Relaxed structures: I4/mcm Mo2B(001) on I4/mcm W2B(001)

1 cell of Mo2B(001) on 1 of W2B(001), with [100] along [010]; the film is strained by +0.1% and +0.1% in the plane and −0.1% along its normal. The learned potential PET-MAD placed the film on the substrate, for up to three pairs of terminations. DFT then relaxed up to 6 Å on each side of the interface, with the rest of the substrate held and the rest of the film rigid, and the same atoms of each slab alone.

The interface (20 B, 20 Mo and 20 W atoms), relaxed in r2SCAN+rVV10:
60
Lattice="5.5419 0 0 0 5.5419 0 0 0 35.84" pbc="T T F"
B 0.002 0 6.963
B 2.773 2.767 6.96
W 1.821 0.953 7.681
W 4.589 1.816 7.679
W 0.956 3.723 7.68
W 3.728 4.586 7.677
B 2.773 2.768 8.888
B 0.001 5.54 8.887
W 3.722 0.947 10.038
W 0.951 1.821 10.039
W 4.593 3.721 10.036
W 1.821 4.591 10.039
B 2.772 2.769 11.26
B 0.002 5.541 11.262
W 1.828 0.929 12.42
W 4.612 1.825 12.419
W 0.931 3.714 12.419
W 3.717 4.61 12.42
B 2.772 2.77 13.553
B 0.001 5.541 13.667
W 3.692 0.957 14.801
W 0.959 1.85 14.801
W 4.585 3.691 14.801
W 1.851 4.583 14.801
B 0 5.541 15.891
B 2.772 2.77 16.076
W 1.803 0.919 17.178
W 4.622 1.802 17.179
W 0.92 3.739 17.178
W 3.74 4.621 17.179
B 2.771 2.77 18.223
B 0.001 0 18.467
Mo 3.679 0.967 19.544
Mo 0.967 1.863 19.545
Mo 4.575 3.678 19.544
Mo 1.863 4.575 19.545
B 0 0 20.57
B 2.772 2.771 20.875
Mo 1.792 0.906 21.907
Mo 4.636 1.791 21.908
Mo 0.907 3.75 21.907
Mo 3.751 4.635 21.909
B 2.772 2.771 22.899
B 0 0 23.28
Mo 3.659 0.996 24.271
Mo 0.997 1.882 24.269
Mo 4.547 3.66 24.273
Mo 1.88 4.544 24.271
B 0.001 0 25.252
B 2.771 2.769 25.668
Mo 1.757 0.894 26.648
Mo 4.644 1.757 26.647
Mo 0.896 3.784 26.648
Mo 3.783 4.645 26.644
B 2.77 2.77 27.585
B 5.54 5.538 28.256
Mo 3.579 1.038 28.919
Mo 1.041 1.955 28.921
Mo 4.499 3.581 28.918
Mo 1.957 4.494 28.923

The strained slab of I4/mcm Mo2B(001) alone (10 B and 20 Mo atoms), relaxed in r2SCAN+rVV10:
30
Lattice="5.5419 0 0 0 5.5419 0 0 0 24" pbc="T T F"
B 5.54 0.004 6.941
B 2.769 2.775 6.964
Mo 3.71 0.95 7.669
Mo 0.945 1.834 7.669
Mo 4.594 3.716 7.669
Mo 1.828 4.599 7.669
B 5.54 0.004 8.801
B 2.769 2.775 8.917
Mo 1.785 0.935 10.014
Mo 4.608 1.79 10.014
Mo 0.93 3.759 10.013
Mo 3.753 4.614 10.015
B 2.77 2.775 11.052
B 5.539 0.004 11.387
Mo 3.657 1 12.382
Mo 0.995 1.886 12.38
Mo 4.545 3.664 12.384
Mo 1.878 4.548 12.382
B 5.54 0.004 13.363
B 2.769 2.773 13.779
Mo 1.755 0.898 14.759
Mo 4.642 1.761 14.758
Mo 0.894 3.788 14.759
Mo 3.78 4.649 14.755
B 2.768 2.774 15.696
B 5.538 0 16.367
Mo 3.576 1.042 17.03
Mo 1.039 1.959 17.032
Mo 4.497 3.584 17.029
Mo 1.954 4.498 17.034

The interface (20 B, 20 Mo and 20 W atoms), relaxed in r2SCAN+rVV10:
60
Lattice="5.5419 0 0 0 5.5419 0 0 0 35.84" pbc="T T F"
B 2.771 2.765 6.557
W 1.791 0.972 7.322
W 4.569 1.786 7.322
W 0.974 3.752 7.319
W 3.76 4.561 7.318
B 2.771 2.768 8.451
B 0.001 5.54 8.499
W 3.719 0.955 9.656
W 0.958 1.822 9.656
W 4.584 3.719 9.653
W 1.822 4.582 9.655
B 2.772 2.769 10.912
B 0.001 5.54 10.867
W 1.828 0.943 12.044
W 4.599 1.828 12.044
W 0.943 3.714 12.044
W 3.714 4.599 12.044
B 2.771 2.771 13.186
B 0 0 13.297
W 3.69 0.958 14.424
W 0.958 1.852 14.425
W 4.584 3.691 14.424
W 1.851 4.584 14.425
B 0 0 15.5
B 2.771 2.771 15.725
W 1.798 0.912 16.804
W 4.63 1.799 16.804
W 0.911 3.744 16.804
W 3.743 4.63 16.805
B 2.771 2.771 17.824
B 0 0.001 18.121
Mo 3.673 0.977 19.172
Mo 0.977 1.869 19.173
Mo 4.565 3.674 19.172
Mo 1.868 4.566 19.172
B 0 0.001 20.172
B 2.771 2.772 20.532
Mo 1.783 0.901 21.534
Mo 4.641 1.783 21.535
Mo 0.901 3.76 21.534
Mo 3.759 4.642 21.536
B 2.771 2.772 22.515
B 5.541 0.001 22.916
Mo 3.659 0.997 23.902
Mo 0.997 1.883 23.9
Mo 4.546 3.662 23.904
Mo 1.88 4.545 23.902
B 0 0.001 24.877
B 2.771 2.772 25.305
Mo 1.783 0.904 26.286
Mo 4.636 1.783 26.286
Mo 0.902 3.758 26.286
Mo 3.758 4.64 26.284
B 2.771 2.771 27.306
B 0 5.541 27.563
Mo 3.71 0.99 28.598
Mo 0.991 1.827 28.597
Mo 4.55 3.712 28.597
Mo 1.828 4.549 28.595
B 0 5.538 29.322

The strained slab of I4/mcm Mo2B(001) alone (10 B and 20 Mo atoms), relaxed in r2SCAN+rVV10:
30
Lattice="5.5419 0 0 0 5.5419 0 0 0 24" pbc="T T F"
B 5.54 0.004 6.562
Mo 3.697 0.994 7.312
Mo 0.988 1.847 7.312
Mo 4.549 3.703 7.312
Mo 1.842 4.555 7.312
B 5.54 0.004 8.367
B 2.769 2.775 8.623
Mo 1.772 0.919 9.625
Mo 4.624 1.778 9.626
Mo 0.914 3.772 9.625
Mo 3.766 4.63 9.627
B 2.769 2.775 10.625
B 5.539 0.004 11.025
Mo 3.657 1 12
Mo 0.995 1.886 11.997
Mo 4.545 3.664 12.001
Mo 1.878 4.548 11.999
B 5.54 0.004 12.974
B 2.769 2.774 13.402
Mo 1.781 0.907 14.383
Mo 4.635 1.786 14.383
Mo 0.901 3.761 14.383
Mo 3.756 4.643 14.382
B 2.769 2.774 15.403
B 5.54 0.002 15.66
Mo 3.708 0.993 16.695
Mo 0.989 1.829 16.694
Mo 4.548 3.715 16.694
Mo 1.826 4.552 16.692
B 5.54 5.541 17.42

The interface (20 B, 20 Mo and 20 W atoms), relaxed in r2SCAN+rVV10:
60
Lattice="5.5419 0 0 0 5.5419 0 0 0 35.84" pbc="T T F"
B 0.002 0 6.605
B 2.773 2.767 6.602
W 1.821 0.953 7.323
W 4.589 1.816 7.321
W 0.956 3.723 7.322
W 3.728 4.586 7.32
B 2.773 2.768 8.53
B 0.001 5.54 8.529
W 3.722 0.947 9.68
W 0.951 1.821 9.681
W 4.593 3.721 9.678
W 1.821 4.591 9.681
B 2.772 2.769 10.902
B 0.002 5.541 10.904
W 1.83 0.934 12.067
W 4.607 1.828 12.067
W 0.936 3.711 12.067
W 3.714 4.604 12.067
B 2.771 2.77 13.232
B 0 5.541 13.275
W 3.704 0.949 14.446
W 0.95 1.837 14.446
W 4.592 3.703 14.446
W 1.838 4.591 14.446
B 0 5.541 15.612
B 2.771 2.77 15.694
W 1.814 0.958 16.835
W 4.583 1.814 16.835
W 0.958 3.726 16.835
W 3.727 4.583 16.835
B 5.541 5.541 18.109
Mo 3.668 0.983 19.153
Mo 0.982 1.873 19.153
Mo 4.558 3.668 19.154
Mo 1.872 4.558 19.153
B 5.541 5.541 20.154
B 2.77 2.771 20.458
Mo 1.785 0.902 21.529
Mo 4.638 1.785 21.53
Mo 0.902 3.756 21.529
Mo 3.756 4.639 21.53
B 2.771 2.771 22.501
B 5.54 0 22.903
Mo 3.658 0.996 23.889
Mo 0.996 1.882 23.886
Mo 4.546 3.66 23.89
Mo 1.879 4.544 23.888
B 5.541 -0.001 24.863
B 2.77 2.77 25.291
Mo 1.782 0.903 26.272
Mo 4.636 1.782 26.272
Mo 0.902 3.757 26.273
Mo 3.757 4.638 26.271
B 2.77 2.77 27.292
B 5.541 5.54 27.549
Mo 3.71 0.989 28.584
Mo 0.99 1.825 28.583
Mo 4.549 3.711 28.583
Mo 1.827 4.548 28.581
B 5.541 5.537 29.309
